Relaxed structures: Fm-3m HfN(100) on Fm-3m Co(111)

5 cells of HfN(100) on 9 of Co(111), with [001] along [1-21]; the film is strained by −1.2% and −5.0% in the plane and +1.1% along its normal. The learned potential PET-MAD placed the film on the substrate, for up to three pairs of terminations. DFT then relaxed up to 6 Å on each side of the interface, with the rest of the substrate held and the rest of the film rigid, and the same atoms of each slab alone.

The interface (54 Co, 30 Hf and 30 N atoms), relaxed in r2SCAN+rVV10:
114
Lattice="0 4.2894 0 -11.1441 -2.1447 0 0 0 38.4" pbc="T T F"
Co -9.906 -1.43 7.007
Co -7.429 -1.43 7.007
Co -8.668 0.715 7.007
Co -6.191 0.715 7.007
Co -3.715 0.715 7.007
Co -1.238 0.715 7.007
Co -4.953 2.86 7.007
Co -2.477 2.86 7.007
Co 0 2.86 7.007
Co -8.668 -0.715 9.029
Co -6.191 -0.715 9.029
Co -3.715 -0.715 9.029
Co -9.906 1.43 9.029
Co -7.429 1.43 9.029
Co -4.953 1.43 9.029
Co -2.477 1.43 9.029
Co 0 1.43 9.029
Co -1.238 3.575 9.029
Co -9.906 0 11.051
Co -7.429 0 11.051
Co -4.953 0 11.051
Co -2.477 0 11.051
Co 0 0 11.051
Co -8.668 2.145 11.051
Co -6.191 2.145 11.051
Co -3.715 2.145 11.051
Co -1.238 2.145 11.051
Co -9.905 -1.423 13.059
Co -7.429 -1.427 13.061
Co -11.143 0.72 13.059
Co -8.666 0.72 13.059
Co -6.191 0.72 13.059
Co -3.715 0.721 13.058
Co -1.238 0.718 13.06
Co -4.952 2.866 13.059
Co -2.475 2.862 13.06
Co -11.139 -0.704 15.067
Co -8.669 -0.707 15.072
Co -6.183 -0.707 15.071
Co -3.713 -0.704 15.066
Co -9.903 1.443 15.062
Co -7.427 1.431 15.076
Co -4.951 1.443 15.062
Co -2.479 1.431 15.075
Co -1.23 3.576 15.074
Co -11.125 -2.119 17.066
Co -9.911 0.031 17.076
Co -7.42 0.027 17.078
Co -4.932 0.032 17.074
Co -2.453 0.025 17.067
Co -8.659 2.169 17.059
Co -6.191 2.17 17.059
Co -3.723 2.17 17.066
Co -1.249 2.171 17.068
Hf -9.669 -1.079 19.46
Hf -7.44 1.104 19.483
Hf -2.988 1.089 19.469
Hf -5.21 3.212 19.458
Hf -0.748 3.236 19.47
N -7.44 -1.05 20.004
N -9.667 1.076 20.009
N -5.213 1.076 20.008
N -0.756 1.088 20.004
N -2.978 3.232 20.004
N -9.668 -1.049 22.143
Hf -7.439 -1.047 22.131
Hf -9.669 1.095 22.133
N -7.439 1.098 22.136
Hf -5.21 1.095 22.132
N -2.982 1.097 22.139
Hf -0.753 1.097 22.129
N -5.21 3.24 22.143
Hf -2.982 3.241 22.129
N -0.753 3.242 22.139
Hf -9.668 -1.043 24.462
N -7.439 -1.043 24.494
N -9.668 1.102 24.496
Hf -7.439 1.102 24.46
N -5.21 1.102 24.496
Hf -2.982 1.102 24.461
N -0.753 1.102 24.494
Hf -5.21 3.246 24.462
N -2.982 3.247 24.494
Hf -0.753 3.246 24.461
N -9.668 -1.042 26.78
Hf -7.439 -1.042 26.78
Hf -9.668 1.102 26.78
N -7.439 1.103 26.78
Hf -5.21 1.103 26.78
N -2.981 1.103 26.78
Hf -0.752 1.103 26.78
N -5.21 3.247 26.78
Hf -2.981 3.247 26.78
N -0.752 3.247 26.78
Hf -9.667 -1.043 29.058
N -7.437 -1.043 29.064
N -9.666 1.102 29.064
Hf -7.438 1.102 29.058
N -5.208 1.102 29.064
Hf -2.98 1.102 29.058
N -0.751 1.102 29.064
Hf -5.209 3.247 29.058
N -2.979 3.247 29.064
Hf -0.751 3.247 29.058
Hf -7.436 -1.041 31.237
Hf -9.664 1.104 31.237
Hf -5.207 1.104 31.237
Hf -0.749 1.104 31.237
Hf -2.978 3.248 31.237
N -9.665 -1.041 31.478
N -7.436 1.103 31.478
N -2.978 1.103 31.478
N -5.207 3.248 31.478
N -0.749 3.248 31.478

The strained slab of Fm-3m HfN(100) alone (30 Hf and 30 N atoms), relaxed in r2SCAN+rVV10:
60
Lattice="0 4.2894 0 -11.1441 -2.1447 0 0 0 25.6" pbc="T T F"
N -7.436 -1.026 6.986
N -9.665 1.119 6.986
N -5.207 1.119 6.986
N -0.75 1.119 6.987
N -2.979 3.263 6.986
Hf -9.665 -1.026 7.158
Hf -7.436 1.119 7.158
Hf -2.979 1.119 7.158
Hf -5.207 3.263 7.158
Hf -0.75 3.263 7.158
N -9.665 -1.026 9.333
N -7.436 1.119 9.333
N -2.979 1.119 9.333
N -5.207 3.264 9.333
N -0.75 3.264 9.333
Hf -7.436 -1.026 9.37
Hf -9.665 1.119 9.37
Hf -5.208 1.119 9.371
Hf -0.75 1.119 9.371
Hf -2.978 3.264 9.37
Hf -9.665 -1.025 11.613
Hf -7.436 1.119 11.613
Hf -2.978 1.119 11.613
Hf -5.207 3.264 11.613
Hf -0.749 3.264 11.613
N -7.436 -1.025 11.678
N -9.665 1.119 11.678
N -5.207 1.119 11.678
N -0.749 1.119 11.678
N -2.978 3.264 11.678
N -9.665 -1.025 13.937
Hf -7.436 -1.025 13.937
Hf -9.665 1.119 13.937
N -7.436 1.119 13.937
Hf -5.207 1.119 13.937
N -2.978 1.119 13.937
Hf -0.749 1.119 13.937
N -5.207 3.264 13.937
Hf -2.978 3.264 13.937
N -0.749 3.264 13.937
Hf -9.663 -1.026 16.215
N -7.434 -1.026 16.22
N -9.663 1.119 16.22
Hf -7.435 1.119 16.215
N -5.205 1.119 16.22
Hf -2.977 1.119 16.215
N -0.747 1.119 16.22
Hf -5.206 3.264 16.215
N -2.976 3.264 16.22
Hf -0.748 3.264 16.215
Hf -7.432 -1.024 18.394
Hf -9.661 1.121 18.394
Hf -5.204 1.121 18.394
Hf -0.746 1.121 18.394
Hf -2.975 3.265 18.394
N -9.661 -1.024 18.634
N -7.433 1.12 18.634
N -2.975 1.12 18.634
N -5.204 3.265 18.634
N -0.746 3.265 18.634
